Relaxed point defects in PCu3S4 (P-43m)

Each is one defect in a periodic cell, named by the atoms that it adds and removes. Nearby atoms may have rearranged, and its site needn't be the most stable one. Unless it was free, the lattice is the bulk crystal's, which may come from another functional.

One Cu vacancy (Cu23P8S32, charge -1), relaxed in r2SCAN:
63
Lattice="10.3179 0 0 0 10.3179 0 0 0 10.3179" pbc="T T T"
P 0.02 0.017 0.01
P 5.157 0.015 0.011
Cu 2.524 2.547 0.023
Cu 7.782 2.62 0.019
P 5.156 5.15 0.008
P 10.298 5.153 0.004
S 1.093 1.24 1.236
S 6.378 1.22 1.217
S 9.206 3.941 1.225
S 3.928 3.951 1.214
S 1.204 6.382 1.205
S 6.367 6.362 1.222
S 3.939 9.131 1.224
S 9.099 9.111 1.203
Cu 2.524 0.027 2.541
Cu 7.783 5.12 2.544
Cu 7.785 0.019 2.618
Cu 5.161 2.58 2.578
Cu 2.53 5.116 2.612
Cu 0.005 7.744 2.582
Cu 5.163 7.74 2.582
S 3.927 1.219 3.949
S 9.208 1.227 3.935
S 1.107 3.924 3.919
S 6.389 3.935 3.931
S 3.934 6.359 3.942
S 6.383 9.112 3.931
S 9.101 6.378 3.963
S 1.222 9.095 3.95
P 5.157 0.013 5.146
Cu 7.785 2.549 5.115
Cu 2.529 2.618 5.114
P 5.16 5.148 5.143
P 0.023 5.15 5.147
P 10.299 0.009 5.151
Cu 2.583 7.737 5.15
Cu 7.736 7.745 5.15
S 1.206 1.209 6.379
S 6.367 1.227 6.358
S 3.935 3.947 6.354
S 9.101 3.965 6.376
S 1.208 6.381 6.378
S 6.352 6.366 6.364
S 3.952 9.126 6.367
S 9.102 9.102 6.386
Cu 0.006 2.584 7.742
Cu 5.162 2.585 7.738
Cu 2.584 5.156 7.733
Cu 7.738 5.154 7.743
Cu 0 7.741 7.738
Cu 5.164 7.74 7.738
Cu 2.578 10.313 7.743
Cu 7.732 10.311 7.735
S 3.937 1.228 9.128
S 9.095 1.207 9.106
S 6.383 3.936 9.109
S 1.224 3.956 9.09
S 3.952 6.371 9.122
S 9.102 6.392 9.101
S 1.217 9.097 9.096
S 6.364 9.109 9.106
Cu 2.578 7.744 10.313
Cu 7.733 7.741 10.31

One P vacancy (Cu24P7S32, charge -5), relaxed in r2SCAN:
63
Lattice="10.3179 0 0 0 10.3179 0 0 0 10.3179" pbc="T T T"
P 5.168 0.003 0.001
Cu 2.565 2.576 0.027
Cu 7.746 7.756 0.023
S 6.389 1.213 1.217
S 3.949 3.943 1.181
S 9.101 3.935 1.213
S 1.212 6.363 1.212
S 6.377 6.375 1.181
S 3.953 9.108 1.214
S 1.347 1.314 1.316
S 9.007 8.976 1.314
Cu 0.069 2.556 2.549
Cu 2.566 0.023 2.572
Cu 5.172 2.57 2.565
Cu 2.584 5.138 2.565
Cu 7.749 5.151 2.568
Cu 5.178 7.734 2.569
Cu 10.297 7.755 2.572
Cu 7.772 10.242 2.562
S 3.949 1.184 3.94
S 9.106 1.217 3.926
S 1.197 3.929 3.925
S 6.38 3.94 3.938
S 9.136 6.374 3.941
S 1.225 9.093 3.94
S 6.39 9.117 3.928
S 3.936 6.385 3.964
Cu 2.584 2.57 5.134
Cu 7.752 2.567 5.144
Cu 7.747 7.735 5.142
P 0 0.003 5.152
P 0.017 5.167 5.162
P 5.157 5.16 5.161
Cu 2.571 7.75 5.186
P 5.152 10.302 5.163
S 1.211 1.222 6.365
S 6.378 1.182 6.368
S 9.131 3.948 6.366
S 3.938 3.961 6.379
S 1.174 6.416 6.416
S 6.351 6.385 6.381
S 3.9 9.15 6.417
S 9.103 9.108 6.366
Cu 5.187 2.568 7.732
Cu 10.284 2.573 7.742
Cu 7.747 5.142 7.735
Cu 2.571 5.179 7.746
Cu 5.129 7.749 7.747
Cu 7.747 0.025 7.75
Cu 0.065 7.803 7.791
Cu 2.523 10.276 7.798
S 9.006 1.315 8.973
S 3.954 1.222 9.106
S 1.224 3.939 9.091
S 6.393 3.927 9.12
S 3.902 6.412 9.145
S 9.103 6.367 9.102
S 1.23 9.096 9.092
S 6.374 9.092 9.092
Cu 7.762 2.548 10.251
P 0 5.153 10.313
P 5.157 5.164 10.302
Cu 2.529 7.798 10.257

One P vacancy (Cu24P7S32, charge -3), relaxed in r2SCAN:
63
Lattice="10.3179 0 0 0 10.3179 0 0 0 10.3179" pbc="T T T"
Cu 2.589 2.569 0.029
Cu 7.751 7.728 0.024
S 6.391 1.211 1.208
S 3.946 3.942 1.195
S 9.109 3.929 1.209
S 1.222 6.37 1.178
S 6.376 6.372 1.192
S 3.95 9.096 1.178
S 1.353 1.328 1.326
S 8.984 8.967 1.329
Cu 2.592 0.027 2.566
Cu 0.09 2.569 2.563
Cu 5.183 2.569 2.571
Cu 7.748 5.137 2.57
Cu 2.577 5.155 2.565
Cu 5.164 7.739 2.564
Cu 10.291 7.731 2.562
Cu 7.746 10.23 2.571
S 3.946 1.193 3.941
S 9.111 1.211 3.927
S 1.207 3.945 3.943
S 6.38 3.939 3.935
S 9.127 6.373 3.94
S 1.233 9.087 3.915
S 6.373 9.106 3.944
S 3.939 6.38 3.961
Cu 7.747 2.57 5.131
P 0.007 10.313 5.135
Cu 2.58 2.568 5.151
P 0.007 5.171 5.169
P 5.158 5.161 5.159
Cu 2.573 7.75 5.172
Cu 7.754 7.738 5.154
P 5.15 10.311 5.169
S 1.22 1.183 6.367
S 6.378 1.194 6.371
S 9.125 3.941 6.369
S 3.941 3.961 6.378
S 1.185 6.407 6.408
S 6.355 6.38 6.378
S 3.908 9.14 6.41
S 9.141 9.098 6.369
Cu 7.756 0.03 7.726
Cu 5.168 2.564 7.737
Cu 10.294 2.571 7.728
Cu 2.573 5.167 7.745
Cu 7.755 5.155 7.738
Cu 5.148 7.752 7.746
Cu 0.178 7.85 7.845
Cu 2.47 10.152 7.85
S 8.988 1.334 8.963
S 3.951 1.183 9.099
S 1.233 3.917 9.088
S 6.372 3.949 9.106
S 3.912 6.407 9.132
S 9.14 6.369 9.096
S 6.404 9.091 9.086
S 1.069 9.252 9.249
Cu 2.474 7.85 10.138
Cu 7.748 2.575 10.225
P 0.006 5.138 10.313
P 5.147 5.169 10.311
P 5.181 10.314 10.313

One P vacancy (Cu24P7S32, charge -1), relaxed in r2SCAN:
63
Lattice="10.3179 0 0 0 10.3179 0 0 0 10.3179" pbc="T T T"
Cu 2.612 2.552 0.034
P 5.147 5.173 0.002
Cu 7.769 7.708 0.034
S 1.241 6.399 1.143
S 3.922 9.079 1.143
S 6.365 1.2 1.197
S 3.943 3.948 1.2
S 9.12 3.955 1.196
S 6.372 6.376 1.2
S 1.353 1.343 1.34
S 8.979 8.966 1.342
Cu 2.613 0.034 2.547
Cu 10.287 7.706 2.549
Cu 0.094 2.584 2.579
Cu 5.187 2.576 2.575
Cu 7.745 5.132 2.574
Cu 2.561 5.176 2.557
Cu 5.143 7.758 2.557
Cu 7.735 10.225 2.579
S 3.944 1.201 3.944
S 6.383 3.937 3.933
S 9.118 6.376 3.944
S 1.232 9.089 3.905
S 9.122 1.197 3.952
S 1.22 3.952 3.951
S 3.943 6.376 3.953
S 6.366 9.1 3.952
Cu 7.745 2.576 5.126
P 0.02 10.301 5.144
P 5.147 0.002 5.171
Cu 2.565 2.558 5.174
P 0.001 5.173 5.17
P 5.16 5.16 5.158
Cu 2.576 7.742 5.155
Cu 7.762 7.756 5.175
S 1.242 1.146 6.398
S 6.374 1.203 6.372
S 9.118 3.946 6.372
S 3.944 3.956 6.375
S 1.204 6.401 6.401
S 6.364 6.377 6.375
S 3.918 9.116 6.4
S 9.174 9.078 6.398
Cu 7.767 0.036 7.704
Cu 10.284 2.552 7.705
Cu 2.577 5.155 7.741
Cu 5.162 7.742 7.741
Cu 5.146 2.557 7.753
Cu 7.763 5.174 7.753
Cu 0.352 7.902 7.9
Cu 2.419 9.967 7.9
S 8.973 1.346 8.963
S 3.921 1.148 9.076
S 1.232 3.906 9.086
S 6.365 3.955 9.098
S 3.918 6.401 9.116
S 9.173 6.399 9.076
S 6.413 9.087 9.086
S 0.932 9.389 9.387
Cu 2.418 7.902 9.965
Cu 7.734 2.586 10.225
P 0.019 5.145 10.297
P 5.175 10.302 10.297

One P vacancy (Cu24P7S32, charge -4, atomic moments summing to 0.8 μB), relaxed in r2SCAN:
63
Lattice="10.3179 0 0 0 10.3179 0 0 0 10.3179" pbc="T T T"
P 5.17 0.002 0.003
Cu 2.572 2.576 0.025
P -0.001 5.15 0.001
Cu 7.746 7.748 0.022
S 6.392 1.214 1.216
S 3.947 3.943 1.187
S 9.102 3.93 1.214
S 1.214 6.365 1.203
S 6.377 6.375 1.185
S 3.954 9.107 1.206
S 1.345 1.316 1.312
S 9.005 8.977 1.309
Cu 2.567 0.026 2.571
Cu 0.081 2.559 2.553
Cu 5.174 2.571 2.569
Cu 2.584 5.143 2.566
Cu 7.748 5.148 2.57
Cu 5.175 7.733 2.567
Cu 10.294 7.754 2.569
Cu 7.765 10.233 2.561
S 3.945 1.188 3.94
S 9.105 1.217 3.923
S 1.203 3.934 3.933
S 6.378 3.942 3.938
S 9.133 6.376 3.938
S 1.229 9.091 3.932
S 6.385 9.114 3.934
S 3.936 6.383 3.963
P 0 0.003 5.146
Cu 2.585 2.568 5.142
Cu 7.749 2.57 5.141
Cu 7.75 7.734 5.145
P 0.014 5.166 5.162
P 5.157 5.162 5.161
Cu 2.572 7.749 5.182
P 5.155 10.306 5.162
S 1.21 1.207 6.364
S 6.378 1.188 6.37
S 9.127 3.945 6.368
S 3.938 3.963 6.38
S 1.172 6.409 6.41
S 6.353 6.384 6.381
S 9.114 9.109 6.363
S 3.909 9.151 6.409
Cu 7.749 0.028 7.748
Cu 5.178 2.566 7.733
Cu 10.286 2.572 7.742
Cu 7.75 5.146 7.735
Cu 2.569 5.176 7.747
Cu 5.136 7.751 7.748
Cu 0.085 7.814 7.801
Cu 2.511 10.245 7.807
S 9.006 1.313 8.979
S 3.955 1.206 9.104
S 1.223 3.931 9.091
S 6.388 3.932 9.116
S 3.906 6.411 9.145
S 9.117 6.366 9.102
S 1.189 9.135 9.131
S 6.386 9.095 9.092
Cu 7.761 2.553 10.242
Cu 2.516 7.811 10.236
P 5.155 5.165 10.299

One P vacancy (Cu24P7S32, charge -2, atomic moments summing to 0.8 μB), loosely relaxed in r2SCAN:
63
Lattice="10.3179 0 0 0 10.3179 0 0 0 10.3179" pbc="T T T"
Cu 2.614 2.556 0.029
Cu 7.765 7.706 0.029
S 1.237 6.391 1.149
S 3.93 9.083 1.149
S 6.37 1.204 1.202
S 3.944 3.949 1.196
S 9.116 3.95 1.201
S 6.372 6.376 1.195
S 1.359 1.348 1.341
S 8.972 8.96 1.344
Cu 2.611 0.032 2.548
Cu 10.289 7.708 2.55
Cu 0.092 2.585 2.58
Cu 5.181 2.574 2.573
Cu 7.747 5.138 2.572
Cu 2.56 5.171 2.557
Cu 5.148 7.759 2.557
Cu 7.734 10.227 2.58
S 3.943 1.195 3.944
S 9.118 1.201 3.945
S 6.385 3.935 3.931
S 9.124 6.377 3.944
S 1.233 9.088 3.909
S 1.214 3.953 3.953
S 3.945 6.375 3.951
S 6.366 9.106 3.953
Cu 7.748 2.573 5.131
P 0.018 10.303 5.138
P 5.143 0.002 5.175
Cu 2.563 2.557 5.169
P 0 5.176 5.174
P 5.161 5.159 5.156
Cu 2.577 7.742 5.154
Cu 7.762 7.757 5.17
S 1.238 1.15 6.388
S 6.373 1.199 6.372
S 9.122 3.947 6.372
S 3.945 3.954 6.372
S 1.206 6.403 6.404
S 6.366 6.375 6.373
S 3.915 9.113 6.403
S 9.172 9.082 6.389
Cu 7.766 0.031 7.702
Cu 10.288 2.551 7.703
Cu 2.577 5.152 7.741
Cu 5.165 7.742 7.742
Cu 5.149 2.557 7.755
Cu 7.764 5.171 7.756
Cu 0.347 7.899 7.897
Cu 2.422 9.974 7.897
S 8.965 1.353 8.958
S 3.928 1.15 9.08
S 1.229 3.909 9.086
S 6.365 3.956 9.103
S 3.913 6.405 9.111
S 9.172 6.393 9.08
S 6.41 9.091 9.086
S 0.941 9.38 9.382
Cu 2.422 7.898 9.976
Cu 7.732 2.588 10.23
P 0.017 5.141 10.302
P 5.143 5.177 10.316
P 5.179 10.304 10.302

One interstitial S atom (Cu24P8S33, charge -2), loosely relaxed in r2SCAN:
65
Lattice="10.3179 0 0 0 10.3179 0 0 0 10.3179" pbc="T T T"
Cu 7.852 2.615 0.042
Cu 2.48 2.68 0.003
P 5.148 5.141 0.01
P 10.227 5.205 0.006
P -0.001 10.309 0.021
Cu 2.522 7.629 0.064
Cu 7.775 7.705 0.089
S 3.932 3.9 1.215
S 1.147 6.337 1.232
S 6.358 6.339 1.235
S 9.15 9.06 1.247
S 1.176 1.211 1.252
S 6.602 1.245 1.34
S 9.093 3.982 1.254
S 3.724 8.82 1.515
Cu 5.201 2.533 2.539
Cu 10.31 2.585 2.608
Cu 2.553 5.097 2.562
Cu 7.695 5.121 2.619
Cu 0 7.678 2.642
Cu 7.788 10.204 2.623
Cu 5.214 7.673 2.656
Cu 2.497 10.253 2.706
S 3.941 1.203 3.946
S 9.029 1.21 3.918
S 3.905 6.379 3.925
S 1.205 3.924 3.967
S 6.311 3.945 3.953
S 9.068 6.343 3.982
S 1.133 9.085 3.998
S 6.375 9.069 3.968
Cu 7.69 2.588 5.136
P 10.22 10.315 5.135
Cu 2.582 2.559 5.156
P 10.293 5.142 5.174
P 5.099 5.18 5.161
Cu 2.548 7.723 5.176
Cu 7.693 7.692 5.187
P 5.144 10.305 5.169
S 1.094 1.186 6.3
S 9.086 9.059 6.349
S 6.383 1.17 6.373
S 9.056 3.95 6.371
S 3.971 3.953 6.37
S 1.184 6.346 6.388
S 6.305 6.383 6.398
S 3.927 9.091 6.392
Cu 2.424 10.231 7.604
Cu 10.293 2.611 7.723
Cu 7.687 5.152 7.727
Cu 0.002 7.733 7.748
Cu 7.815 10.235 7.716
Cu 5.244 2.556 7.752
Cu 2.573 5.146 7.752
Cu 5.17 7.799 7.801
S 3.279 1.817 8.424
S 9.133 1.203 9.102
S 6.391 3.927 9.13
S 1.099 4.031 9.146
S 3.938 6.363 9.128
S 9.035 6.401 9.1
S 6.541 9.016 9.113
S 1.214 9.059 9.118
P 5.751 0.595 9.784
S 3.823 0.123 10.276

One interstitial S atom (Cu24P8S33, charge -1, atomic moments summing to 0.9 μB), loosely relaxed in r2SCAN:
65
Lattice="10.3179 0 0 0 10.3179 0 0 0 10.3179" pbc="T T T"
Cu 7.858 2.625 0.04
Cu 2.427 2.721 0.044
P 10.217 5.205 0.019
Cu 2.467 7.604 0.046
P 0.004 10.317 0.014
Cu 7.782 7.735 0.079
S 3.928 3.934 1.216
S 6.355 6.367 1.215
S 9.134 9.099 1.246
S 1.186 1.22 1.26
S 6.55 1.254 1.273
S 9.088 3.983 1.271
S 1.119 6.339 1.255
S 3.701 8.835 1.473
Cu 5.179 2.544 2.533
Cu 0.011 2.601 2.613
Cu 2.54 5.107 2.583
Cu 7.69 5.149 2.601
Cu 5.174 7.659 2.631
Cu 10.285 7.698 2.634
Cu 7.766 10.257 2.608
Cu 2.486 10.263 2.707
S 9.035 1.227 3.913
S 6.331 3.95 3.925
S 3.897 6.377 3.944
S 6.348 9.091 3.924
S 3.935 1.203 3.95
S 1.225 3.913 3.995
S 9.076 6.334 3.981
S 1.141 9.066 3.984
Cu 7.696 2.603 5.126
Cu 7.681 7.719 5.125
P 10.232 10.301 5.117
Cu 2.602 2.575 5.205
P 10.298 5.137 5.178
P 5.122 5.168 5.154
Cu 2.549 7.728 5.191
P 5.141 10.31 5.164
S 1.12 1.137 6.308
S 9.075 9.052 6.317
S 6.392 1.181 6.36
S 4.05 3.92 6.404
S 9.067 3.94 6.375
S 1.193 6.338 6.394
S 6.325 6.398 6.368
S 3.929 9.106 6.401
Cu 0.029 2.607 7.687
Cu 2.622 5.129 7.712
Cu 7.684 5.15 7.704
Cu 10.268 7.693 7.715
Cu 7.884 10.291 7.696
Cu 5.204 7.807 7.785
Cu 2.51 10.24 7.751
Cu 5.346 2.185 8.126
S 3.194 1.935 8.408
S 9.16 1.236 9.105
S 6.404 3.94 9.131
S 1.09 4.066 9.131
S 3.94 6.388 9.119
S 9.01 6.39 9.108
S 1.147 9.028 9.103
S 6.585 9.06 9.063
P 5.698 0.527 9.788
S 3.77 10.315 10.221
P 5.144 5.158 10.315

One interstitial P atom (Cu24P9S32, charge +3), loosely relaxed in r2SCAN:
65
Lattice="10.3179 0 0 0 10.3179 0 0 0 10.3179" pbc="T T T"
P 5.146 0.012 0.014
Cu 7.744 2.577 0
P 0.008 5.148 0.006
Cu 2.581 7.73 0.001
Cu 2.598 2.557 0.102
S 1.096 1.134 1.13
S 4.023 4.06 1.128
S 6.359 1.224 1.226
S 9.114 3.937 1.22
S 1.219 6.36 1.222
S 6.409 6.405 1.193
S 3.935 9.116 1.225
S 9.07 9.068 1.193
Cu 7.745 -0.001 2.578
Cu 2.589 0.104 2.553
P 2.616 2.543 2.558
Cu 0.129 2.6 2.605
Cu 5.053 2.573 2.552
Cu 2.558 5.027 2.606
Cu 7.727 5.124 2.574
Cu 0.032 7.746 2.575
Cu 5.159 7.731 2.578
S 9.117 1.222 3.938
S 6.36 3.926 3.927
S 3.936 6.359 3.937
S 1.23 9.115 3.926
S 6.41 9.065 3.93
S 4.018 1.141 4.045
S 9.066 6.408 3.951
S 1.088 4.069 4.069
Cu 2.552 2.607 5.026
Cu 7.726 2.574 5.126
Cu 2.585 7.752 5.124
P 0.007 0.005 5.152
P 5.153 5.15 5.152
Cu 7.735 7.741 5.167
P 10.195 5.28 5.284
P 5.285 10.193 5.274
S 1.223 1.221 6.361
S 6.406 1.192 6.405
S 3.937 3.936 6.362
S 9.069 3.944 6.413
S 1.214 6.408 6.411
S 6.356 6.365 6.366
S 3.967 9.071 6.405
S 9.111 9.12 6.366
Cu 5.162 2.578 7.734
Cu 7.736 5.166 7.741
Cu 10.311 7.739 7.741
Cu 2.582 10.316 7.734
Cu 0.033 2.568 7.752
Cu 2.586 5.124 7.753
Cu 5.201 7.751 7.754
Cu 7.725 10.275 7.753
S 3.937 1.222 9.117
S 9.07 1.19 9.073
S 1.23 3.926 9.115
S 6.414 3.93 9.066
S 3.968 6.405 9.071
S 9.111 6.365 9.122
S 1.23 9.062 9.066
S 6.367 9.109 9.11
P 5.284 5.272 10.196
P 10.205 10.191 10.196
Cu 7.724 7.751 10.275

One interstitial P atom (Cu24P9S32, charge +1), loosely relaxed in r2SCAN:
65
Lattice="10.3179 0 0 0 10.3179 0 0 0 10.3179" pbc="T T T"
P 3.434 9.782 0.556
S 1.105 1.313 1.219
S 6.452 1.303 1.179
S 3.944 3.98 1.189
S 9.059 3.988 1.214
S 1.14 6.328 1.192
S 6.398 6.401 1.166
S 9.11 9.121 1.197
S 3.496 8.327 1.964
Cu 7.776 0.02 2.544
Cu 5.189 2.621 2.535
Cu 2.451 0.019 2.584
Cu 10.259 2.657 2.618
Cu 2.544 5.109 2.565
Cu 7.698 5.196 2.606
Cu 10.311 7.738 2.582
Cu 5.371 7.489 2.812
S 3.944 1.226 3.879
S 9.083 1.231 3.949
S 6.363 3.951 3.946
S 6.4 9.137 3.895
S 1.199 3.949 3.95
S 9.094 6.383 3.956
S 1.145 9.127 3.998
S 3.917 6.268 4.051
P 5.151 0.014 5.115
Cu 2.578 2.564 5.107
Cu 7.748 2.622 5.116
Cu 7.692 7.735 5.115
P 10.271 0.032 5.176
P 5.148 5.115 5.213
P 10.298 5.166 5.161
Cu 2.546 7.734 5.183
S 6.372 1.222 6.299
S 3.941 9.129 6.333
S 9.067 9.12 6.346
S 1.191 1.237 6.354
S 3.914 3.929 6.388
S 9.09 3.961 6.366
S 1.188 6.363 6.378
S 6.354 6.38 6.376
Cu 5.253 2.682 7.639
Cu 2.586 0.025 7.694
Cu 7.763 0.047 7.673
Cu 0.029 2.619 7.711
Cu 7.743 5.182 7.703
Cu 10.264 7.718 7.68
Cu 5.177 7.796 7.707
Cu 2.581 5.172 7.753
S 3.993 1.396 8.921
S 1.134 9.109 9.004
S 6.439 9.147 9.029
S 9.111 1.247 9.079
S 1.204 3.956 9.092
S 6.39 3.999 9.081
S 3.946 6.428 9.094
S 9.081 6.376 9.09
P 5.326 0.212 10.133
P 10.27 0.026 10.291
Cu 2.596 2.59 10.274
Cu 7.778 2.647 10.272
P 10.268 5.142 10.292
P 5.156 5.189 10.294
Cu 2.451 7.734 10.278
Cu 7.762 7.786 10.27

One interstitial P atom (Cu24P9S32, charge +2, atomic moments summing to 0.7 μB), relaxed in r2SCAN:
65
Lattice="10.3179 0 0 0 10.3179 0 0 0 10.3179" pbc="T T T"
P 5.145 0.013 0.016
Cu 7.74 2.592 0.002
P 0.006 5.151 0.005
Cu 2.565 7.735 0.004
Cu 2.581 2.575 0.069
S 1.139 1.089 1.086
S 4.067 4.018 1.085
S 6.366 1.222 1.221
S 9.125 3.937 1.231
S 1.221 6.35 1.231
S 6.406 6.417 1.204
S 3.937 9.109 1.222
S 9.06 9.07 1.204
P 2.618 2.539 2.543
Cu 7.738 0.001 2.592
Cu 2.572 0.072 2.575
Cu 0.152 2.552 2.56
Cu 5.085 2.587 2.574
Cu 2.605 5.005 2.56
Cu 7.736 5.136 2.576
Cu 0.021 7.738 2.576
Cu 5.157 7.738 2.594
S 9.123 1.229 3.938
S 6.37 3.934 3.934
S 3.928 6.352 3.938
S 1.223 9.105 3.934
S 4.067 1.091 4.01
S 9.056 6.418 3.961
S 6.409 9.067 3.956
S 1.088 4.069 4.073
Cu 2.602 2.556 5.005
Cu 7.736 2.577 5.138
Cu 2.581 7.741 5.137
P 0.006 0.004 5.153
P 5.154 5.152 5.153
Cu 7.735 7.741 5.181
P 10.202 5.275 5.277
P 5.27 10.205 5.289
S 1.223 1.228 6.352
S 6.405 1.203 6.416
S 3.929 3.936 6.353
S 9.058 3.958 6.421
S 1.201 6.419 6.422
S 6.344 6.371 6.372
S 3.954 9.071 6.417
S 9.105 9.132 6.372
Cu 2.566 0.001 7.739
Cu 0.023 2.574 7.741
Cu 5.158 2.592 7.738
Cu 2.584 5.136 7.742
Cu 7.734 5.177 7.741
Cu 10.298 7.741 7.742
Cu 5.187 7.754 7.755
Cu 7.722 10.288 7.755
S 3.94 1.219 9.111
S 9.06 1.202 9.07
S 1.224 3.934 9.107
S 6.41 3.955 9.068
S 3.955 6.417 9.071
S 9.105 6.371 9.132
S 1.204 9.065 9.067
S 6.366 9.11 9.112
P 5.271 5.288 10.206
P 10.188 10.204 10.205
Cu 7.723 7.753 10.29

S in place of one Cu atom (Cu23P8S33, charge +1), loosely relaxed in r2SCAN:
64
Lattice="10.3179 0 0 0 10.3179 0 0 0 10.3179" pbc="T T T"
P 0.05 0.015 0
Cu 2.559 2.571 0.002
S 6.34 1.27 1.105
S 1.145 1.257 1.193
S 3.942 3.992 1.179
S 9.166 4.029 1.159
S 1.231 6.408 1.19
S 6.368 6.404 1.182
S 3.944 9.144 1.185
S 9.146 9.122 1.221
Cu 2.567 0.063 2.5
Cu 7.702 0.098 2.461
Cu 5.188 2.631 2.539
Cu 7.778 5.223 2.523
Cu 5.162 7.763 2.549
Cu 2.553 5.136 2.593
Cu 0.052 7.743 2.615
S 9.015 1.995 3.068
S 3.961 1.255 3.897
S 1.157 3.936 3.905
S 6.367 4.023 3.9
S 3.949 6.376 3.917
S 1.339 9.081 3.948
S 6.384 9.119 3.884
S 9.138 6.393 3.964
S 8.837 0.639 4.533
Cu 7.762 2.661 5.039
P 5.168 0.046 5.106
Cu 2.604 2.641 5.077
P 0.064 5.152 5.131
P 5.151 5.185 5.139
Cu 7.743 7.728 5.139
Cu 2.651 7.706 5.181
P 0.234 10.122 5.374
S 3.943 3.978 6.343
S 6.38 6.375 6.349
S 4.009 9.144 6.339
S 1.323 1.217 6.413
S 6.35 1.28 6.353
S 9.154 3.942 6.357
S 1.24 6.374 6.363
S 9.149 8.977 6.508
Cu 7.738 0.002 7.73
Cu 5.158 2.62 7.733
Cu 7.766 5.126 7.7
Cu 2.599 5.162 7.737
Cu 5.214 7.766 7.707
Cu 0.058 2.581 7.753
Cu 0.068 7.679 7.813
Cu 2.647 10.3 7.753
S 3.937 1.248 9.093
S 9.127 1.2 9.082
S 1.242 3.98 9.09
S 6.379 3.968 9.079
S 3.971 6.4 9.074
S 9.099 6.396 9.082
S 1.258 9.104 9.097
S 6.382 9.125 9.09
Cu 7.815 2.657 10.234
P 5.144 0.025 10.275
P 0.007 5.204 10.295
P 5.161 5.19 10.292
Cu 2.612 7.741 10.286
Cu 7.765 7.774 10.302

Cu in place of one S atom (Cu25P8S31, charge +1), loosely relaxed in r2SCAN:
64
Lattice="10.3179 0 0 0 10.3179 0 0 0 10.3179" pbc="T T T"
P 0.015 5.145 0.003
P 5.17 5.18 0.012
P 10.278 10.288 0.056
S 8.952 8.944 1.105
S 6.352 1.219 1.22
S 9.1 3.899 1.177
S 1.217 6.35 1.216
S 6.36 6.374 1.233
S 3.904 9.105 1.17
S 3.979 3.983 1.27
Cu 0.381 0.415 2.179
Cu 10.265 7.717 2.498
Cu 7.716 10.224 2.49
Cu 5.201 2.599 2.6
Cu 7.791 5.124 2.569
Cu 2.597 5.175 2.598
Cu 5.146 7.796 2.574
Cu 10.093 2.87 2.846
Cu 2.854 10.116 2.812
S 1.174 9.133 3.841
S 9.141 1.16 3.864
S 6.391 3.973 3.947
S 3.986 1.276 3.992
S 1.271 4.003 4.007
S 3.973 6.388 3.956
S 9.112 6.38 3.962
S 6.382 9.116 3.954
Cu 7.798 2.595 5.077
Cu 7.738 7.735 5.147
Cu 2.584 7.792 5.077
P 0.007 0.001 5.241
P 5.193 0.02 5.188
Cu 2.606 2.605 5.192
P 0.024 5.207 5.189
P 5.176 5.18 5.17
S 1.219 1.22 6.383
S 6.407 1.25 6.369
S 9.131 3.946 6.357
S 3.968 3.987 6.393
S 1.227 6.43 6.375
S 6.381 6.39 6.386
S 3.934 9.13 6.354
S 9.106 9.116 6.381
Cu 10.289 2.534 7.743
Cu 7.717 5.099 7.701
Cu 5.128 7.719 7.713
Cu 2.53 10.252 7.746
Cu 7.72 0.007 7.75
Cu 5.141 2.567 7.769
Cu 2.551 5.134 7.766
Cu 10.299 7.722 7.768
S 3.898 1.179 9.1
S 9.075 1.184 9.107
S 1.202 3.88 9.096
S 6.365 3.945 9.11
S 9.113 6.295 9.085
S 3.941 6.37 9.116
S 1.17 9.082 9.111
S 6.326 9.103 9.065
Cu 2.894 2.872 10.042
Cu 7.632 7.614 10.186
P 5.163 0.007 10.315
Cu 7.705 2.54 10.268
Cu 2.532 7.716 10.267

Cu in place of one S atom (Cu25P8S31, charge -1), loosely relaxed in r2SCAN:
64
Lattice="10.3179 0 0 0 10.3179 0 0 0 10.3179" pbc="T T T"
P 5.166 5.172 0.002
Cu 2.554 7.681 0.013
P 10.294 10.263 0.132
S 9.106 3.962 1.116
S 8.948 8.886 1.101
S 6.314 1.206 1.177
S 1.187 6.357 1.243
S 6.353 6.374 1.219
S 3.878 9.121 1.204
S 3.976 3.98 1.272
Cu 0.344 0.491 2.285
Cu 7.629 10.156 2.392
Cu 5.206 2.599 2.604
Cu 7.782 5.136 2.559
Cu 2.604 5.184 2.605
Cu 10.264 7.741 2.569
Cu 5.169 7.816 2.567
Cu 10.212 3.008 2.731
Cu 2.799 10.096 2.868
S 8.798 1.494 3.304
S 1.092 9.186 3.901
S 4.015 1.251 4.002
S 1.319 3.977 4.032
S 6.378 3.991 3.964
S 9.121 6.35 3.979
S 3.96 6.426 3.955
S 6.433 9.097 3.97
Cu 7.838 2.598 5.015
Cu 2.549 7.869 5.025
P 5.231 0.004 5.194
Cu 2.603 2.527 5.234
P 0.035 5.178 5.2
P 5.159 5.192 5.153
Cu 7.795 7.741 5.194
P 10.149 0.134 5.386
S 1.275 6.411 6.345
S 6.476 1.235 6.352
S 9.154 3.88 6.353
S 3.977 3.971 6.38
S 6.388 6.367 6.375
S 3.978 9.092 6.35
S 1.33 1.168 6.525
S 9.127 8.976 6.549
Cu 5.183 2.536 7.72
Cu 7.732 5.055 7.671
Cu 5.165 7.701 7.729
Cu 0.016 2.487 7.768
Cu 2.559 5.126 7.758
Cu 0.086 7.659 7.804
Cu 2.591 10.165 7.79
Cu 7.75 10.296 7.769
S 9.103 6.317 9.014
S 3.867 1.194 9.054
S 1.188 3.907 9.086
S 6.361 3.934 9.1
S 3.938 6.365 9.119
S 6.292 9.132 9.076
S 9.095 1.163 9.151
S 1.198 9.051 9.174
Cu 2.864 2.872 10.047
Cu 7.612 7.612 10.155
P 5.105 0.034 10.31
Cu 7.71 2.543 10.265
P 10.307 5.198 10.29
